Relaxed crystal structures

V3Mn3Si2 (R32), no spin, relaxed in r2SCAN:
{"group": "R32", "cell": {"a": 6.379, "c": 7.834}, "sites": [["V", "9d", 0.7531, 0, 0], ["Mn", "9e", 0.2546, 0, 0.5], ["Si", "6c", 0, 0, 0.2578]]}
